Relaxed surfaces of Sc3ZnN (Pm-3m)

Miller indices refer to the conventional cell with roughly a = 4.4 Å. A slab's termination, or an adsorbate's site, needn't be the most stable one. Unless it was free, the lattice is the bulk crystal's, which may come from another functional.

A (100) slab with N added as an adsorbate (N5Sc12Zn4), relaxed in RPBE with the first 10 atoms held:
21
Lattice="4.4461 4.4461 0 -4.4461 4.4461 0 0 0 21.5691" pbc="T T F"
Sc -2.223 2.223 6.274
Sc 2.223 2.223 6.274
Zn 0 0 6.55
Zn 0 4.446 6.55
N -2.223 2.223 8.423
Sc 0 2.223 8.423
N 2.223 2.223 8.423
Sc -2.223 4.446 8.423
Sc 2.223 4.446 8.423
Sc 0 6.669 8.423
Zn 0 0 10.473
Sc -2.222 6.669 10.635
Sc 2.222 6.669 10.635
Zn 0 4.446 10.654
N -2.223 2.223 12.776
N 2.223 2.223 12.776
Sc 0 2.123 12.893
Sc -2.324 4.446 12.895
Sc 2.324 4.446 12.895
Sc 0 6.769 12.895
N 0 0 13.287
